Relaxed surfaces of MgRuO4 (Cmcm)

Miller indices refer to the conventional cell with roughly a = 5.7 Å, b = 8.7 Å, c = 6.3 Å. A slab's termination, or an adsorbate's site, needn't be the most stable one. Unless it was free, the lattice is the bulk crystal's, which may come from another functional.

A (011) slab with H added as an adsorbate (1 H, 16 Mg, 64 O and 16 Ru atoms, net moment 1 μB), relaxed in RPBE with the first 48 atoms held:
97
Lattice="11.6405 0 0 5.7719 11.0899 0 0 0 24.8234" pbc="T T F"
O 8.678 9.488 5.599
O 14.498 9.488 5.599
O 1.44 1.223 6.128
O 4.382 1.224 6.13
O 7.26 1.223 6.128
O 10.202 1.224 6.13
O 2.906 3.871 6.118
O 8.726 3.871 6.118
Ru 2.911 2.117 6.552
Ru 8.731 2.117 6.552
Mg 5.824 0.279 7.276
Mg 11.644 0.279 7.276
Ru 8.685 9.123 7.27
Ru 14.505 9.123 7.27
Mg 2.892 5.362 7.445
Mg 8.712 5.362 7.445
O 8.702 7.335 7.483
O 14.522 7.335 7.483
O 10.22 9.809 8.049
O 16.04 9.809 8.049
O 7.163 9.815 8.065
O 12.983 9.815 8.065
O 2.881 2.11 8.343
O 8.701 2.11 8.343
O 5.78 7.163 8.648
O 11.601 7.163 8.648
O 7.306 4.676 8.746
O 13.126 4.676 8.746
O 5.82 1.671 8.792
O 11.641 1.671 8.792
O 4.286 4.68 8.758
O 10.106 4.68 8.758
Ru 5.8 5.523 9.303
Ru 11.62 5.523 9.303
Mg 5.773 9.045 9.562
Mg 11.593 9.045 9.562
Mg 2.89 3.346 9.928
Mg 8.71 3.346 9.928
Ru 5.799 1.466 10.555
Ru 11.62 1.466 10.555
O 5.756 10.805 10.723
O 11.576 10.805 10.724
O 5.782 5.613 11.056
O 11.603 5.613 11.056
O 1.5 2.249 11.176
O 7.32 2.249 11.176
O 4.282 2.253 11.177
O 10.102 2.253 11.177
O 4.39 8.281 11.044
O 7.16 8.292 11.134
O 10.222 8.306 11.129
O 12.939 8.266 11.06
O 2.919 4.942 11.276
O 8.707 4.952 11.285
Ru 14.481 9.061 11.593
O 14.479 10.808 11.592
Ru 8.686 9.081 11.714
O 8.677 10.835 11.687
Mg 5.752 7.257 12.427
Mg 11.607 7.218 12.462
Mg 8.635 1.494 12.8
Mg 2.725 1.42 12.949
Ru 2.908 5.001 13.026
Ru 8.675 5.085 13.029
O 14.466 8.599 13.311
O 8.771 8.694 13.446
O 13.003 5.828 13.522
O 10.231 5.827 13.633
O 4.374 5.887 13.628
O 7.167 5.905 13.63
O 2.794 3.372 13.711
O 8.724 3.419 13.691
O 6.845 1.206 13.829
O 5.585 8.55 14.001
O 1.146 0.761 14.177
O 11.506 8.458 14.159
O 9.798 0.575 14.309
H 10.333 3.045 14.349
O 4.186 0.647 14.435
O 11.266 3.016 14.668
Mg 15.449 9.651 14.731
Mg 11.685 4.96 14.799
Mg 9.831 9.67 14.938
Mg 5.773 5.374 15.019
Ru 5.66 1.616 15.09
O 5.503 3.411 15.207
Ru 11.396 1.007 15.274
Ru 6.484 8.61 15.651
Ru 12.271 8.158 15.832
O 13.905 8.818 15.956
O 8.119 9.134 15.991
O 5.361 10.123 15.963
O 12.066 6.404 16.164
O 6.024 6.967 16.242
O 6.096 0.969 16.61
O 11.024 9.159 16.593
O 11.35 1.537 16.877

A (011) slab (16 Mg, 64 O and 16 Ru atoms), relaxed in RPBE with the first 48 atoms held:
96
Lattice="11.6405 0 0 5.7719 11.0899 0 0 0 24.8234" pbc="T T F"
O 8.678 9.488 5.599
O 14.498 9.488 5.599
O 1.44 1.223 6.128
O 4.382 1.224 6.13
O 7.26 1.223 6.128
O 10.202 1.224 6.13
O 2.906 3.871 6.118
O 8.726 3.871 6.118
Ru 2.911 2.117 6.552
Ru 8.731 2.117 6.552
Mg 5.824 0.279 7.276
Mg 11.644 0.279 7.276
Ru 8.685 9.123 7.27
Ru 14.505 9.123 7.27
Mg 2.892 5.362 7.445
Mg 8.712 5.362 7.445
O 8.702 7.335 7.483
O 14.522 7.335 7.483
O 10.22 9.809 8.049
O 16.04 9.809 8.049
O 7.163 9.815 8.065
O 12.983 9.815 8.065
O 2.881 2.11 8.343
O 8.701 2.11 8.343
O 5.78 7.163 8.648
O 11.601 7.163 8.648
O 7.306 4.676 8.746
O 13.126 4.676 8.746
O 5.82 1.671 8.792
O 11.641 1.671 8.792
O 4.286 4.68 8.758
O 10.106 4.68 8.758
Ru 5.8 5.523 9.303
Ru 11.62 5.523 9.303
Mg 5.773 9.045 9.562
Mg 11.593 9.045 9.562
Mg 2.89 3.346 9.928
Mg 8.71 3.346 9.928
Ru 5.799 1.466 10.555
Ru 11.62 1.466 10.555
O 5.756 10.805 10.723
O 11.576 10.805 10.724
O 5.782 5.613 11.056
O 11.603 5.613 11.056
O 1.5 2.249 11.176
O 7.32 2.249 11.176
O 4.282 2.253 11.177
O 10.102 2.253 11.177
O 4.375 8.303 11.147
O 7.158 8.308 11.147
O 10.196 8.302 11.147
O 12.978 8.308 11.148
O 2.875 4.943 11.267
O 8.696 4.944 11.266
O 8.675 10.842 11.598
O 14.495 10.842 11.599
Ru 8.679 9.091 11.768
Ru 14.499 9.091 11.769
Mg 5.769 7.211 12.395
Mg 11.589 7.21 12.396
Mg 2.888 1.511 12.759
Mg 8.708 1.511 12.76
Ru 2.859 5.033 13.021
Ru 8.68 5.034 13.02
O 8.655 8.888 13.531
O 14.477 8.888 13.532
O 4.374 5.875 13.566
O 7.174 5.88 13.578
O 10.194 5.876 13.566
O 12.994 5.879 13.578
O 2.88 3.392 13.675
O 8.7 3.393 13.674
O 5.775 8.445 13.98
O 11.596 8.446 13.981
O 1.496 0.743 14.258
O 4.261 0.747 14.273
O 7.316 0.742 14.259
O 10.081 0.748 14.274
O 5.781 3.223 14.839
O 11.599 3.223 14.837
Mg 5.768 5.195 14.879
Mg 11.588 5.195 14.879
Mg 8.656 10.277 15.048
Mg 14.474 10.278 15.049
Ru 5.794 1.434 15.053
Ru 11.615 1.434 15.053
Ru 5.746 8.44 15.771
Ru 11.568 8.439 15.772
O 5.754 6.686 16.205
O 11.576 6.685 16.206
O 7.215 9.338 16.195
O 10.093 9.326 16.194
O 13.036 9.337 16.196
O 15.914 9.329 16.194
O 5.795 1.07 16.725
O 11.619 1.072 16.725
